Relaxed structures: Sc5Ir6Sn

In Sc5Ir6Sn, one Sc atom in 10 (site 2 of 3) was replaced by Ti or Nb. All runs used one cell of 24 atoms, in which the atoms and the lattice relaxed.

Sc5Ir6Sn (C2/m), relaxed in r2SCAN (our DFT code):
{"group": "C2/m", "cell": {"a": 8.039, "b": 13.36, "c": 4.453, "beta": 123.62}, "sites": [["Ir", "4i", 0.2443, 0, 0.7449], ["Ir", "8j", 0.248, 0.1673, 0.248], ["Sc", "2a", 0, 0, 0], ["Sc", "4g", 0, 0.3364, 0], ["Sc", "4h", 0, 0.1683, 0.5], ["Sn", "2d", 0, 0.5, 0.5]]}

Sc5Ir6Sn (C2/m), relaxed in PBEsol (our DFT code):
{"group": "C2/m", "cell": {"a": 7.996, "b": 13.261, "c": 4.421, "beta": 123.54}, "sites": [["Ir", "4i", 0.243, 0, 0.7436], ["Ir", "8j", 0.2473, 0.1676, 0.2473], ["Sc", "2a", 0, 0, 0], ["Sc", "4g", 0, 0.3367, 0], ["Sc", "4h", 0, 0.1685, 0.5], ["Sn", "2d", 0, 0.5, 0.5]]}

Sc5Ir6Sn (C2/m), relaxed in BEEF-vdW (VASP):
{"group": "C2/m", "cell": {"a": 8.101, "b": 13.471, "c": 4.491, "beta": 123.65}, "sites": [["Ir", "4i", 0.2424, 0, 0.7429], ["Ir", "8j", 0.247, 0.1678, 0.247], ["Sc", "2a", 0, 0, 0], ["Sc", "4g", 0, 0.3366, 0], ["Sc", "4h", 0, 0.1686, 0.5], ["Sn", "2d", 0, 0.5, 0.5]]}

Sc5Ir6Sn (C2/m), relaxed in r2SCAN+SOC (our DFT code):
{"group": "C2/m", "cell": {"a": 8.049, "b": 13.349, "c": 4.447, "beta": 123.53}, "sites": [["Ir", "4i", 0.2446, 0, 0.7451], ["Ir", "8j", 0.2481, 0.1673, 0.2481], ["Sc", "2a", 0, 0, 0], ["Sc", "4g", 0, 0.3363, 0], ["Sc", "4h", 0, 0.1683, 0.5], ["Sn", "2d", 0, 0.5, 0.5]]}

Sc5Ir6Sn (C2/m), relaxed in HSE06 (our DFT code):
{"group": "C2/m", "cell": {"a": 8.013, "b": 13.344, "c": 4.444, "beta": 123.67}, "sites": [["Ir", "4i", 0.2451, 0, 0.7458], ["Ir", "8j", 0.2482, 0.1671, 0.2483], ["Sc", "2a", 0, 0, 0], ["Sc", "4g", 0, 0.3359, 0], ["Sc", "4h", 0, 0.1681, 0.5], ["Sn", "2d", 0, 0.5, 0.5]]}

Ti substituting for Sc (site 2 of 3) in Sc5Ir6Sn (C2/m), 1 in 10, relaxed in r2SCAN (our DFT code):
24
Lattice="-2.2058 -3.3921 -6.6087 2.2058 3.3921 -6.6087 4.4095 -6.7829 0" pbc="T T T"
Ir 4.41 -5.102 -11.004
Sc 2.205 -3.391 -11.044
Ir -0.001 -1.681 -11.004
Ir 2.155 -5.119 -8.822
Sc -0.001 -3.378 -8.83
Sc 4.411 -3.405 -8.83
Ir 2.255 -1.664 -8.822
Sc 0 0 -8.766
Ir 0 -5.103 -6.665
Ir 4.41 -1.68 -6.665
Sn 2.21 -6.773 -6.586
Ir 4.408 -5.05 -6.604
Sc 2.205 -3.391 -6.621
Ir 0.001 -1.733 -6.604
Sn 2.199 -0.01 -6.586
Ir 2.205 -5.03 -4.356
Sc -0.009 -3.4 -4.396
Sc 4.418 -3.383 -4.396
Ir 2.204 -1.753 -4.356
Sc 0 0 -4.43
Ir 4.359 -5.049 -2.21
Ti 2.205 -3.391 -2.181
Ir 0.051 -1.734 -2.21
Sc 0 0 -0.014

Ti substituting for Sc (site 2 of 3) in Sc5Ir6Sn (C2/m), 1 in 10, relaxed in PBEsol (our DFT code):
24
Lattice="-2.1892 -3.3782 -6.5592 2.1892 3.3782 -6.5592 4.3766 -6.7552 0" pbc="T T T"
Sc 2.188 -3.378 -10.966
Ir 4.377 -5.086 -10.918
Ir -0.001 -1.669 -10.918
Ir 2.14 -5.092 -8.758
Sc -0.001 -3.363 -8.768
Sc 4.378 -3.392 -8.768
Ir 2.237 -1.663 -8.758
Sc 0 0 -8.695
Ir 0 -5.07 -6.613
Ir 4.375 -5.019 -6.555
Sc 2.188 -3.378 -6.571
Ir 0.001 -1.736 -6.555
Ir 4.377 -1.685 -6.613
Sn 2.194 -6.745 -6.536
Sn 2.183 -0.01 -6.536
Sc -0.009 -3.386 -4.36
Sc 4.386 -3.369 -4.36
Sc 0 0 -4.402
Ir 2.189 -5.004 -4.322
Ir 2.188 -1.751 -4.322
Ir 4.327 -5.034 -2.196
Ti 2.188 -3.378 -2.16
Ir 0.049 -1.722 -2.196
Sc 0 0 -0.014

Ti substituting for Sc (site 2 of 3) in Sc5Ir6Sn (C2/m), 1 in 10, relaxed in BEEF-vdW (VASP):
24
Lattice="-2.2243 -3.4148 -6.6638 2.2243 3.4148 -6.6638 4.4478 -6.8291 0" pbc="T T T"
Ir 4.448 -5.144 -11.089
Sc 2.224 -3.415 -11.142
Ir 0 -1.685 -11.089
Ir 2.174 -5.142 -8.9
Sc -0.001 -3.4 -8.908
Sc 4.449 -3.429 -8.908
Ir 2.273 -1.687 -8.9
Sc 0 0 -8.835
Ir 0.001 -5.118 -6.719
Ir 4.446 -5.068 -6.659
Sc 2.224 -3.415 -6.674
Ir 0.002 -1.761 -6.659
Ir 4.447 -1.711 -6.719
Sn 2.228 -6.819 -6.643
Sn 2.22 -0.01 -6.643
Sc 0 0 -4.473
Ir 2.224 -5.059 -4.387
Sc -0.008 -3.422 -4.427
Sc 4.455 -3.407 -4.427
Ir 2.224 -1.77 -4.387
Ir 4.397 -5.095 -2.233
Ti 2.224 -3.415 -2.197
Ir 0.05 -1.734 -2.233
Sc 0 0 -0.012

Ti substituting for Sc (site 2 of 3) in Sc5Ir6Sn (C2/m), 1 in 10, relaxed in r2SCAN+SOC (our DFT code):
24
Lattice="-2.203 -3.3996 -6.6022 2.203 3.3996 -6.6022 4.4038 -6.7978 0" pbc="T T T"
Ir 4.405 -5.113 -10.994
Sc 2.202 -3.399 -11.032
Ir -0.001 -1.685 -10.994
Ir 2.152 -5.131 -8.812
Sc -0.001 -3.385 -8.82
Sc 4.405 -3.413 -8.82
Ir 2.252 -1.667 -8.812
Sc 0 0 -8.759
Ir -0.001 -5.116 -6.658
Ir 4.405 -1.682 -6.658
Sn 2.208 -6.787 -6.579
Ir 4.403 -5.063 -6.596
Sc 2.202 -3.399 -6.615
Ir 0.001 -1.735 -6.596
Sn 2.196 -0.011 -6.579
Ir 2.203 -5.041 -4.353
Sc -0.009 -3.408 -4.394
Sc 4.412 -3.39 -4.394
Ir 2.201 -1.757 -4.353
Sc 0 0 -4.423
Ir 4.354 -5.057 -2.207
Ti 2.202 -3.399 -2.18
Ir 0.05 -1.741 -2.207
Sc 0 0 -0.015

Ti substituting for Sc (site 2 of 3) in Sc5Ir6Sn (C2/m), 1 in 10, relaxed in HSE06 (our DFT code):
24
Lattice="-2.2003 -3.382 -6.5953 2.2003 3.382 -6.5953 4.3981 -6.7625 0" pbc="T T T"
Ir 4.4 -5.084 -10.986
Sc 2.199 -3.381 -11.015
Ir -0.002 -1.678 -10.986
Ir 2.148 -5.107 -8.801
Sc -0.001 -3.368 -8.81
Sc 4.399 -3.394 -8.81
Ir 2.25 -1.656 -8.801
Sc 0 0 -8.755
Ir -0.001 -5.095 -6.652
Ir 4.399 -1.668 -6.652
Sn 2.205 -6.752 -6.573
Ir 4.397 -5.041 -6.589
Sc 2.199 -3.381 -6.608
Ir 0.002 -1.722 -6.589
Sn 2.193 -0.01 -6.573
Sc -0.009 -3.39 -4.39
Sc 4.407 -3.372 -4.39
Sc 0 0 -4.414
Ir 2.2 -5.016 -4.349
Ir 2.198 -1.746 -4.349
Ir 4.347 -5.029 -2.203
Ti 2.199 -3.381 -2.182
Ir 0.051 -1.733 -2.203
Sc 0 0 -0.015

Nb substituting for Sc (site 2 of 3) in Sc5Ir6Sn (C2/m), 1 in 10, relaxed in r2SCAN (our DFT code):
24
Lattice="-2.1971 -3.4461 -6.5838 2.1971 3.4461 -6.5838 4.3958 -6.8932 0" pbc="T T T"
Ir 4.393 -5.177 -10.958
Sc 2.198 -3.447 -11.003
Ir 0.003 -1.716 -10.958
Ir 2.15 -5.2 -8.792
Sc 4.396 -3.465 -8.795
Sc 0 -3.428 -8.795
Ir 2.246 -1.693 -8.792
Sc 0 0 -8.733
Ir 0.002 -5.176 -6.63
Ir 4.392 -5.131 -6.583
Sc 2.198 -3.447 -6.598
Ir 0.004 -1.762 -6.583
Ir 4.394 -1.717 -6.63
Sn 2.217 -6.884 -6.549
Sn 2.179 -0.009 -6.549
Sc -0.032 -3.446 -4.395
Sc 4.428 -3.447 -4.395
Sc 0 0 -4.414
Ir 2.196 -5.099 -4.343
Ir 2.2 -1.794 -4.343
Ir 4.348 -5.134 -2.203
Nb 2.198 -3.447 -2.167
Ir 0.048 -1.759 -2.203
Sc 0 0 -0.016

Nb substituting for Sc (site 2 of 3) in Sc5Ir6Sn (C2/m), 1 in 10, relaxed in PBEsol (our DFT code):
24
Lattice="-2.1803 -3.4318 -6.5358 2.1803 3.4318 -6.5358 4.3622 -6.8646 0" pbc="T T T"
Ir 4.358 -5.162 -10.875
Sc 2.181 -3.432 -10.929
Ir 0.004 -1.703 -10.875
Ir 2.135 -5.171 -8.73
Sc 4.362 -3.45 -8.737
Sc 0.001 -3.415 -8.737
Ir 2.227 -1.694 -8.73
Sc 0 0 -8.664
Ir 0.003 -5.139 -6.579
Ir 4.359 -1.725 -6.579
Sn 2.199 -6.856 -6.502
Ir 4.358 -5.099 -6.536
Sc 2.181 -3.432 -6.55
Ir 0.004 -1.766 -6.536
Sn 2.163 -0.009 -6.502
Sc -0.031 -3.431 -4.358
Sc 4.393 -3.433 -4.358
Sc 0 0 -4.389
Ir 2.178 -5.074 -4.31
Ir 2.184 -1.791 -4.31
Ir 4.317 -5.122 -2.19
Ir 0.046 -1.743 -2.19
Nb 2.181 -3.432 -2.145
Sc 0 0 -0.015

Nb substituting for Sc (site 2 of 3) in Sc5Ir6Sn (C2/m), 1 in 10, relaxed in BEEF-vdW (VASP):
24
Lattice="-2.2158 -3.467 -6.6395 2.2158 3.467 -6.6395 4.4336 -6.9353 0" pbc="T T T"
Sc 2.217 -3.468 -11.103
Ir 4.429 -5.218 -11.044
Ir 0.004 -1.717 -11.044
Ir 2.168 -5.218 -8.871
Sc 4.433 -3.486 -8.877
Sc 0.001 -3.45 -8.877
Ir 2.265 -1.717 -8.871
Sc 0 0 -8.802
Ir 0.003 -5.185 -6.685
Sc 2.217 -3.468 -6.652
Ir 4.43 -1.75 -6.685
Sn 2.233 -6.927 -6.608
Ir 4.429 -5.144 -6.639
Ir 0.004 -1.791 -6.639
Sn 2.201 -0.008 -6.608
Sc 0 0 -4.459
Ir 2.214 -5.126 -4.374
Sc -0.029 -3.466 -4.422
Sc 4.462 -3.469 -4.422
Ir 2.22 -1.809 -4.374
Ir 4.386 -5.181 -2.227
Nb 2.217 -3.468 -2.182
Ir 0.048 -1.755 -2.227
Sc 0 0 -0.013

Nb substituting for Sc (site 2 of 3) in Sc5Ir6Sn (C2/m), 1 in 10, relaxed in r2SCAN+SOC (our DFT code):
24
Lattice="-2.1937 -3.4543 -6.5772 2.1937 3.4543 -6.5772 4.3898 -6.9102 0" pbc="T T T"
Sc 2.195 -3.455 -10.99
Ir 4.387 -5.19 -10.949
Ir 0.003 -1.721 -10.949
Ir 2.148 -5.213 -8.783
Sc 4.39 -3.473 -8.785
Sc 0 -3.437 -8.785
Ir 2.242 -1.697 -8.783
Sc 0 0 -8.726
Ir 0.002 -5.191 -6.623
Ir 4.386 -5.147 -6.576
Sc 2.195 -3.455 -6.592
Ir 0.004 -1.763 -6.576
Ir 4.388 -1.719 -6.623
Sn 2.215 -6.9 -6.541
Sn 2.175 -0.01 -6.541
Sc -0.032 -3.455 -4.393
Sc 4.421 -3.455 -4.393
Sc 0 0 -4.408
Ir 2.193 -5.112 -4.34
Ir 2.197 -1.798 -4.34
Ir 4.343 -5.145 -2.2
Nb 2.195 -3.455 -2.165
Ir 0.047 -1.765 -2.2
Sc 0 0 -0.017

Nb substituting for Sc (site 2 of 3) in Sc5Ir6Sn (C2/m), 1 in 10, relaxed in HSE06 (our DFT code):
24
Lattice="-2.1913 -3.4379 -6.5663 2.1913 3.4379 -6.5663 4.3848 -6.8772 0" pbc="T T T"
Sc 2.192 -3.439 -10.966
Ir 4.383 -5.162 -10.934
Ir 0.002 -1.715 -10.934
Ir 2.142 -5.192 -8.766
Sc 4.386 -3.458 -8.77
Sc -0.001 -3.419 -8.77
Ir 2.243 -1.685 -8.766
Sc 0 0 -8.717
Ir 0.001 -5.173 -6.616
Ir 4.381 -5.127 -6.564
Sc 2.192 -3.439 -6.582
Ir 0.004 -1.75 -6.564
Ir 4.383 -1.704 -6.616
Sn 2.213 -6.866 -6.53
Sn 2.172 -0.011 -6.53
Sc -0.032 -3.44 -4.386
Sc 4.417 -3.437 -4.386
Sc 0 0 -4.395
Ir 2.192 -5.088 -4.331
Ir 2.193 -1.789 -4.331
Ir 4.335 -5.115 -2.195
Nb 2.192 -3.439 -2.164
Ir 0.05 -1.763 -2.195
Sc 0 0 -0.017
